Relaxed surfaces of PbCd2Te4 (I-42m)

Miller indices refer to the conventional cell with roughly a = 6.3 Å, c = 12.6 Å. A slab's termination, or an adsorbate's site, needn't be the most stable one. Unless it was free, the lattice is the bulk crystal's, which may come from another functional.

A (103) slab (8 Cd, 4 Pb and 16 Te atoms), relaxed in r2SCAN+rVV10 with the first 12 atoms held:
28
Lattice="6.1908 0 0 -3.0954 11.3063 0 0 0 27.6123" pbc="T T F"
Cd 3.095 1.84 11.157
Te 1.315 3.914 11.839
Pb 3.095 6.222 12.04
Te 1.315 8.529 12.242
Cd 3.095 10.604 12.923
Te 4.876 1.754 13.339
Te -1.315 5.604 14.273
Cd 0 8.061 14.689
Te -1.781 10.135 15.371
Pb 3.095 1.137 15.572
Te 1.315 3.445 15.773
Cd 3.095 5.519 16.455
Te 2.19 3.804 7.381
Te 0.612 8.113 7.531
Cd 2.692 6.432 8.178
Te 4.273 2.415 8.578
Cd 0.074 4.302 9.388
Pb 1.146 10.252 9.632
Te -1.223 6.884 9.674
Te -1.718 11.004 10.447
Te 1.378 7.661 17.166
Te 4.967 0.475 17.939
Pb -1.949 8.413 17.98
Cd 0.074 3.056 18.224
Te 4.273 4.943 19.034
Cd 2.692 0.926 19.435
Te -2.483 10.551 20.082
Te 2.19 3.554 20.231

A (001) slab (8 Cd, 4 Pb and 16 Te atoms), relaxed in r2SCAN+rVV10:
28
Lattice="8.7551 0 0 0 8.7551 0 0 0 27.3194" pbc="T T F"
Pb 0 0 7.074
Te 2.399 0 8.687
Te 6.356 0 8.687
Te 1.382 4.378 8.736
Te 7.373 4.378 8.736
Cd 2.049 2.173 10.454
Cd 6.706 2.173 10.454
Cd 2.049 6.583 10.454
Cd 6.706 6.583 10.454
Te 4.378 2.553 12.02
Te 4.378 6.203 12.02
Te 0 1.775 12.33
Te 0 6.98 12.33
Pb 4.378 0 13.66
Pb 0 4.378 13.66
Te 2.603 4.378 14.989
Te 6.153 4.378 14.989
Te 1.825 0 15.299
Te 6.93 0 15.299
Cd 2.205 2.329 16.865
Cd 6.55 2.329 16.865
Cd 2.205 6.426 16.865
Cd 6.55 6.426 16.865
Te 4.378 1.978 18.632
Te 0 2.995 18.584
Te 0 5.76 18.584
Te 4.378 6.777 18.632
Pb 4.378 4.378 20.246

A (105) slab (10 Cd, 5 Pb and 20 Te atoms), relaxed in r2SCAN+rVV10 with the first 14 atoms held:
35
Lattice="6.1908 0 0 -3.0954 16.7671 0 0 0 26.9844" pbc="T T F"
Te 1.315 3.125 11.619
Cd 3.095 15.15 11.706
Te -1.315 9.979 11.973
Pb 3.095 5.338 12.302
Te 4.876 0.697 12.63
Cd 0 12.293 12.897
Te 1.315 7.552 12.984
Te -1.781 14.177 14
Cd 3.095 9.436 14.088
Te 4.876 4.264 14.354
Pb 0 16.391 14.683
Te 1.781 11.75 15.012
Cd 0 6.579 15.278
Te 1.315 1.837 15.366
Te 2.164 4.363 7.37
Te 4.182 2.586 8.087
Cd 2.736 6.784 8.706
Te 1.339 9.1 8.766
Pb 1.006 15.319 8.752
Cd 0.035 4.161 9.343
Pb 3.555 10.912 9.435
Te -1.721 16.139 9.422
Te 4.971 6.493 10.323
Cd 3.17 1.419 10.491
Te 1.513 13.046 10.572
Pb -1.569 11.827 16.141
Cd 3.039 3.817 16.415
Te 4.113 8.167 16.493
Te 1.935 15.228 16.814
Te 2.092 6.409 17.268
Cd -0.005 0.96 17.667
Cd -0.354 15.322 18.355
Te -2.38 13.475 18.534
Te 4.161 2.624 18.798
Te 2.164 0.929 19.675
